Relaxed surfaces of AsZr7N12Hf6 (P-6m2)

Miller indices refer to the conventional cell with roughly a = 3.2 Å, c = 35.6 Å. A slab's termination, or an adsorbate's site, needn't be the most stable one. Unless it was free, the lattice is the bulk crystal's, which may come from another functional.

A (0001) slab with As beyond the crystal's formula (2 As, 6 Hf, 12 N and 7 Zr atoms), relaxed in r2SCAN:
27
Lattice="3.2132 0 0 -1.6066 2.7827 0 0 0 51.0786" pbc="T T F"
As 0 0 7.324
Zr 0 1.855 9.499
N 1.607 0.928 10.868
Hf 0 0 12.119
N 0 1.855 13.37
Zr 1.607 0.928 14.812
N 0 1.855 16.263
Hf 0 0 17.49
N 1.607 0.928 18.726
Zr 0 1.855 20.176
N 1.607 0.928 21.627
Hf 0 0 22.856
N 0 1.855 24.089
Zr 1.607 0.928 25.539
N 0 1.855 26.99
Hf 0 0 28.222
N 1.607 0.928 29.452
Zr 0 1.855 30.902
N 1.607 0.928 32.352
Hf 0 0 33.588
N 0 1.855 34.816
Zr 1.607 0.928 36.267
N 0 1.855 37.709
Hf 0 0 38.96
N 1.607 0.928 40.211
Zr 0 1.855 41.58
As 0 0 43.755

A (0001) slab with As3Hf6N12Zr5 beyond the crystal's formula (6 As, 24 Hf, 48 N and 26 Zr atoms), relaxed in r2SCAN:
104
Lattice="3.2132 0 0 0 5.5654 0 0 0 87.1572" pbc="T T F"
As 0 2.11 6.867
As 1.607 3.568 7.823
Zr 0 2.049 9.617
N 1.607 0.993 10.845
N 0 3.601 11.041
Hf 0 5.513 11.983
Hf 1.607 2.783 12.247
N 0 1.765 13.394
N 1.607 4.632 13.364
Zr 1.607 0.857 14.799
Zr 0 3.664 14.82
N 0 1.797 16.268
N 1.607 4.576 16.264
Hf 1.607 2.722 17.49
Hf 0 5.505 17.487
N 1.607 0.869 18.726
N 0 3.653 18.729
Zr 0 1.799 20.177
Zr 1.607 4.582 20.176
N 1.607 0.872 21.625
N 0 3.654 21.627
Hf 1.607 2.727 22.858
Hf 0 5.51 22.857
N 0 1.799 24.09
N 1.607 4.582 24.09
Zr 1.607 0.87 25.539
Zr 0 3.653 25.539
N 0 1.798 26.989
N 1.607 4.58 26.989
Hf 1.607 2.725 28.226
Hf 0 5.507 28.226
N 1.607 0.87 29.453
N 0 3.653 29.453
Zr 0 1.798 30.901
Zr 1.607 4.581 30.901
N 1.607 0.87 32.349
N 0 3.653 32.349
Hf 1.607 2.725 33.596
Hf 0 5.508 33.596
N 0 1.798 34.816
N 1.607 4.58 34.816
Zr 1.607 0.87 36.259
Zr 0 3.652 36.259
N 0 1.797 37.7
N 1.607 4.58 37.7
Hf 1.607 2.725 38.97
Hf 0 5.508 38.97
N 1.607 0.87 40.184
N 0 3.653 40.184
Zr 0 1.798 41.583
Zr 1.607 4.58 41.583
As 1.607 2.726 43.579
As 0 5.509 43.579
Zr 0 1.798 45.574
Zr 1.607 4.58 45.574
N 1.607 0.87 46.973
N 0 3.653 46.973
Hf 1.607 2.725 48.187
Hf 0 5.508 48.187
N 0 1.797 49.457
N 1.607 4.58 49.457
Zr 1.607 0.87 50.898
Zr 0 3.652 50.898
N 0 1.798 52.342
N 1.607 4.58 52.342
Hf 1.607 2.725 53.561
Hf 0 5.508 53.561
N 1.607 0.87 54.808
N 0 3.653 54.808
Zr 0 1.798 56.256
Zr 1.607 4.581 56.256
N 1.607 0.87 57.704
N 0 3.653 57.704
Hf 1.607 2.725 58.931
Hf 0 5.507 58.931
N 0 1.798 60.168
N 1.607 4.58 60.168
Zr 1.607 0.87 61.618
Zr 0 3.653 61.618
N 0 1.799 63.067
N 1.607 4.582 63.067
Hf 1.607 2.727 64.299
Hf 0 5.51 64.301
N 1.607 0.872 65.532
N 0 3.654 65.53
Zr 0 1.799 66.98
Zr 1.607 4.582 66.981
N 1.607 0.869 68.431
N 0 3.653 68.428
Hf 1.607 2.722 69.667
Hf 0 5.505 69.671
N 0 1.797 70.889
N 1.607 4.576 70.893
Zr 0 3.664 72.337
Zr 1.607 0.857 72.358
N 0 1.765 73.763
N 1.607 4.632 73.793
Hf 1.607 2.783 74.91
Hf 0 5.513 75.175
N 0 3.601 76.116
N 1.607 0.993 76.313
Zr 0 2.049 77.54
As 1.607 3.568 79.334
As 0 2.11 80.29

A (0001) slab (2 As, 12 Hf, 24 N and 14 Zr atoms), relaxed in r2SCAN:
52
Lattice="3.2132 0 0 0 5.5654 0 0 0 51.0786" pbc="T T F"
As 0 0.062 7.481
Zr 0 1.837 9.476
Zr 1.607 4.584 9.495
N 1.607 0.901 10.876
N 0 3.727 10.885
Hf 1.607 2.781 12.104
Hf 0 5.562 12.126
N 0 1.858 13.371
N 1.607 4.63 13.38
Zr 1.607 0.93 14.817
Zr 0 3.709 14.82
N 0 1.856 16.263
N 1.607 4.641 16.264
Hf 0 0.002 17.486
Hf 1.607 2.784 17.484
N 1.607 0.929 18.73
N 0 3.712 18.729
Zr 0 1.857 20.178
Zr 1.607 4.64 20.179
N 1.607 0.929 21.626
N 0 3.712 21.626
Hf 0 0.002 22.855
Hf 1.607 2.784 22.854
N 0 1.857 24.09
N 1.607 4.64 24.09
Zr 1.607 0.929 25.539
Zr 0 3.712 25.539
N 0 1.857 26.989
N 1.607 4.64 26.989
Hf 0 0.002 28.224
Hf 1.607 2.784 28.224
N 1.607 0.929 29.452
N 0 3.712 29.452
Zr 0 1.857 30.9
Zr 1.607 4.64 30.9
N 1.607 0.929 32.35
N 0 3.712 32.349
Hf 0 0.002 33.594
Hf 1.607 2.784 33.593
N 0 1.858 34.815
N 1.607 4.638 34.815
Zr 1.607 0.927 36.259
Zr 0 3.713 36.261
N 0 1.848 37.699
N 1.607 4.641 37.707
Hf 1.607 2.779 38.953
Hf 0 5.564 38.975
N 1.607 0.944 40.194
N 0 3.684 40.203
Zr 0 1.801 41.584
Zr 1.607 4.62 41.603
As 1.607 2.845 43.598

A (0001) slab with AsHf6N12Zr5 beyond the crystal's formula (4 As, 24 Hf, 48 N and 26 Zr atoms), relaxed in r2SCAN:
102
Lattice="3.2132 0 0 0 5.5654 0 0 0 87.1572" pbc="T T F"
As 0 5.503 7.515
Zr 1.607 4.884 9.611
N 0 3.827 10.869
N 1.607 0.852 11.04
Hf 1.607 2.76 11.991
Hf 0 0.028 12.244
N 0 1.894 13.367
N 1.607 4.596 13.405
Zr 1.607 0.935 14.825
Zr 0 3.692 14.812
N 0 1.847 16.27
N 1.607 4.632 16.273
Hf 1.607 2.777 17.493
Hf 0 5.558 17.492
N 1.607 0.922 18.734
N 0 3.705 18.734
Zr 0 1.851 20.183
Zr 1.607 4.632 20.182
N 1.607 0.923 21.632
N 0 3.706 21.631
Hf 1.607 2.778 22.861
Hf 0 5.561 22.861
N 0 1.85 24.096
N 1.607 4.633 24.095
Zr 1.607 0.922 25.544
Zr 0 3.705 25.544
N 0 1.85 26.993
N 1.607 4.632 26.993
Hf 1.607 2.777 28.23
Hf 0 5.56 28.229
N 1.607 0.922 29.457
N 0 3.705 29.457
Zr 0 1.85 30.905
Zr 1.607 4.633 30.905
N 1.607 0.922 32.353
N 0 3.705 32.353
Hf 1.607 2.777 33.599
Hf 0 5.56 33.598
N 0 1.85 34.819
N 1.607 4.633 34.818
Zr 1.607 0.922 36.262
Zr 0 3.705 36.262
N 0 1.85 37.702
N 1.607 4.632 37.702
Hf 1.607 2.777 38.971
Hf 0 5.56 38.971
N 1.607 0.922 40.186
N 0 3.705 40.186
Zr 0 1.85 41.584
Zr 1.607 4.632 41.584
As 1.607 2.778 43.579
As 0 5.561 43.579
Zr 0 1.85 45.573
Zr 1.607 4.632 45.573
N 1.607 0.922 46.971
N 0 3.705 46.971
Hf 1.607 2.777 48.186
Hf 0 5.56 48.186
N 0 1.85 49.455
N 1.607 4.632 49.455
Zr 1.607 0.922 50.895
Zr 0 3.705 50.895
N 0 1.85 52.339
N 1.607 4.633 52.339
Hf 1.607 2.777 53.558
Hf 0 5.56 53.559
N 1.607 0.922 54.805
N 0 3.705 54.805
Zr 0 1.85 56.252
Zr 1.607 4.633 56.253
N 1.607 0.922 57.7
N 0 3.705 57.7
Hf 1.607 2.777 58.927
Hf 0 5.56 58.928
N 0 1.85 60.164
N 1.607 4.632 60.164
Zr 1.607 0.922 61.613
Zr 0 3.705 61.613
N 0 1.85 63.062
N 1.607 4.633 63.062
Hf 1.607 2.778 64.296
Hf 0 5.561 64.297
N 1.607 0.923 65.526
N 0 3.706 65.526
Zr 0 1.851 66.974
Zr 1.607 4.632 66.975
N 1.607 0.922 68.423
N 0 3.705 68.423
Hf 1.607 2.777 69.665
Hf 0 5.558 69.666
N 0 1.847 70.887
N 1.607 4.632 70.884
Zr 1.607 0.935 72.332
Zr 0 3.692 72.345
N 0 1.894 73.79
N 1.607 4.596 73.753
Hf 0 0.028 74.913
Hf 1.607 2.76 75.166
N 1.607 0.852 76.117
N 0 3.827 76.289
Zr 1.607 4.884 77.547
As 0 5.503 79.643

A (0001) slab with Hf6N12Zr5 beyond the crystal's formula (1 As, 12 Hf, 24 N and 12 Zr atoms), relaxed in r2SCAN:
49
Lattice="3.2132 0 0 -1.6066 2.7827 0 0 0 80.3637" pbc="T T F"
N 1.607 0.928 7.697
Hf 0 0 8.462
N 0 1.855 10.11
Zr 1.607 0.928 11.355
N 0 1.855 12.854
Hf 0 0 14.057
N 1.607 0.928 15.334
Zr 0 1.855 16.762
N 1.607 0.928 18.212
Hf 0 0 19.436
N 0 1.855 20.682
Zr 1.607 0.928 22.13
N 0 1.855 23.578
Hf 0 0 24.81
N 1.607 0.928 26.046
Zr 0 1.855 27.495
N 1.607 0.928 28.943
Hf 0 0 30.185
N 0 1.855 31.411
Zr 1.607 0.928 32.855
N 0 1.855 34.296
Hf 0 0 35.564
N 1.607 0.928 36.781
Zr 0 1.855 38.182
As 0 0 40.182
Zr 0 1.855 42.181
N 1.607 0.928 43.582
Hf 0 0 44.8
N 0 1.855 46.068
Zr 1.607 0.928 47.508
N 0 1.855 48.953
Hf 0 0 50.179
N 1.607 0.928 51.421
Zr 0 1.855 52.869
N 1.607 0.928 54.318
Hf 0 0 55.554
N 0 1.855 56.785
Zr 1.607 0.928 58.233
N 0 1.855 59.682
Hf 0 0 60.928
N 1.607 0.928 62.152
Zr 0 1.855 63.602
N 1.607 0.928 65.03
Hf 0 0 66.307
N 0 1.855 67.509
Zr 1.607 0.928 69.008
N 0 1.855 70.253
Hf 0 0 71.902
N 1.607 0.928 72.667
